Relaxed structures: HfSe2 on In2Se3-oct

In the stack, the two sheets are strained by up to about 3% to share a cell.

The stack (Hf13In24Se62), relaxed in r2SCAN+rVV10:
99
Lattice="13.7518 0 0 6.8759 11.9094 0 0 0 27.3371" pbc="T T F"
Se 0 0 6.959
Se 6.876 -0.001 6.956
Se 3.437 1.985 6.958
Se 10.314 1.984 6.958
Se 6.876 3.969 6.956
Se 13.752 3.97 6.958
Se 3.437 5.956 6.957
Se 10.315 5.954 6.957
Se 6.877 7.94 6.957
Se 13.752 7.94 6.956
Se 10.314 9.925 6.957
Se 17.19 9.925 6.957
In 2.293 -0.001 8.233
In 9.167 0 8.233
In 5.73 1.984 8.232
In 12.606 1.985 8.233
In 2.293 3.971 8.232
In 9.168 3.97 8.232
In 5.73 5.955 8.231
In 12.606 5.956 8.233
In 9.169 7.939 8.232
In 16.043 7.94 8.233
In 5.729 9.924 8.233
In 12.606 9.924 8.234
Se 2.292 0.002 10.744
Se 5.729 1.982 10.74
Se 12.606 1.983 10.744
Se 9.171 3.967 10.74
Se 16.039 3.971 10.742
Se 5.728 5.956 10.738
Se 12.605 5.955 10.743
Se 9.172 7.943 10.74
Se 16.041 7.94 10.742
Se 5.732 9.927 10.742
Se 12.607 9.925 10.744
Se 16.045 11.905 10.743
In 8.021 1.973 12.435
In 14.89 1.988 12.446
In 4.573 3.971 12.429
In 11.463 3.96 12.442
In 8.028 5.953 12.422
In 14.891 5.959 12.445
In 11.467 7.939 12.446
In 18.339 7.95 12.435
In 8.031 9.931 12.441
In 11.453 11.908 12.446
In 18.341 11.908 12.447
In 14.897 9.922 12.451
Se 0.004 0 13.793
Se 3.427 1.991 13.785
Se 10.309 1.977 13.786
Se 6.867 3.967 13.759
Se 13.752 3.972 13.793
Se 10.319 5.943 13.779
Se 17.192 5.97 13.775
Se 6.89 7.94 13.77
Se 13.754 7.94 13.799
Se 10.318 9.918 13.793
Se 17.193 9.931 13.791
Se 13.741 11.907 13.789
Se 8.249 0.478 17.248
Se 14.594 2.305 17.243
Se 13.532 5.972 17.24
Se 16.174 8.714 17.243
Se 12.475 9.638 17.237
Se 8.769 10.553 17.244
Se 18.818 11.469 17.243
Se 4.551 1.39 17.254
Se 10.89 3.233 17.25
Se 7.189 4.143 17.276
Se 3.486 5.047 17.262
Se 9.823 6.897 17.256
Se 6.12 7.8 17.266
Hf 0.309 0.17 18.775
Hf 10.361 1.088 18.777
Hf 6.66 2 18.786
Hf 2.955 2.914 18.782
Hf 13.007 3.835 18.775
Hf 9.305 4.755 18.788
Hf 5.597 5.666 18.793
Hf 15.646 6.582 18.777
Hf 11.947 7.5 18.773
Hf 8.242 8.418 18.784
Hf 18.288 9.333 18.779
Hf 14.59 10.246 18.771
Hf 10.889 11.162 18.774
Se 2.426 0.776 20.31
Se 12.477 1.697 20.308
Se 8.78 2.612 20.315
Se 5.068 3.524 20.318
Se 15.117 4.443 20.311
Se 11.424 5.365 20.311
Se 7.716 6.283 20.319
Se 17.756 7.198 20.316
Se 14.059 8.11 20.308
Se 10.363 9.03 20.31
Se 6.653 9.946 20.311
Se 16.702 10.858 20.309
Se 13.007 11.767 20.311
